Relaxed point defects in Ca3Mg2As2Te2 (R-3m)

Each is one defect in a periodic cell, named by the atoms that it adds and removes. Nearby atoms may have rearranged, and its site needn't be the most stable one. Unless it was free, the lattice is the bulk crystal's, which may come from another functional.

One Te vacancy (As14Ca21Mg14Te13), relaxed in r2SCAN+rVV10:
62
Lattice="10.9825 -3.8045 0 -19.7685 -3.8045 0 10.9825 -8.8771 -14.4921" pbc="T T T"
Ca 2.188 -16.478 -14.485
Ca -4.397 -12.695 -14.484
Ca 4.406 -12.68 -14.485
Ca 17.572 -12.681 -14.488
Te -6.59 -11.414 -12.627
Te -2.19 -11.413 -12.638
Te 2.193 -11.409 -12.638
Te 6.616 -11.424 -12.648
Te 10.98 -11.421 -12.637
Te 15.352 -11.432 -12.647
Te 19.764 -11.386 -12.647
Ca 13.182 -10.152 -10.765
Ca 17.562 -10.152 -10.773
Ca -8.793 -10.145 -10.765
Ca -4.389 -10.139 -10.766
Ca 0.001 -10.148 -10.754
Ca 4.402 -10.15 -10.771
Ca 8.784 -10.137 -10.773
As -0.001 -12.684 -8.998
As -6.589 -8.877 -9.002
As -2.195 -8.876 -8.999
As 2.197 -8.879 -8.998
As 6.589 -8.878 -9.003
As 10.981 -8.877 -9.004
As 15.375 -8.879 -9.002
Mg -2.197 -11.415 -8.185
Mg 2.197 -11.414 -8.182
Mg -4.391 -7.61 -8.183
Mg 0.001 -7.61 -8.187
Mg 4.393 -7.611 -8.182
Mg 8.783 -7.609 -8.186
Mg 13.179 -7.608 -8.191
Mg -10.976 -8.879 -6.282
Mg -6.589 -8.875 -6.284
Mg -2.197 -8.874 -6.284
Mg 2.2 -8.88 -6.281
Mg 6.587 -8.881 -6.282
Mg 0 -5.073 -6.291
Mg 4.39 -5.078 -6.285
As -13.179 -7.61 -5.474
As -8.784 -7.62 -5.464
As -4.385 -7.606 -5.466
As 0.002 -7.608 -5.466
As 4.386 -7.607 -5.465
As 8.787 -7.613 -5.467
As 2.195 -3.805 -5.47
Ca -10.975 -6.354 -3.721
Ca 10.982 -6.419 -3.682
Ca -15.368 -6.33 -3.721
Ca -6.587 -6.343 -3.721
Ca -2.129 -6.303 -3.682
Ca 2.13 -6.303 -3.683
Ca 6.575 -6.342 -3.72
Te -17.588 -5.091 -1.857
Te -13.161 -5.054 -1.86
Te -8.79 -5.052 -1.858
Te -4.371 -5.08 -1.857
Te 4.367 -5.066 -1.859
Te 8.792 -5.098 -1.859
Ca -2.136 -3.843 -0.039
Ca 2.132 -3.839 -0.039
Ca -10.979 -3.734 -0.039
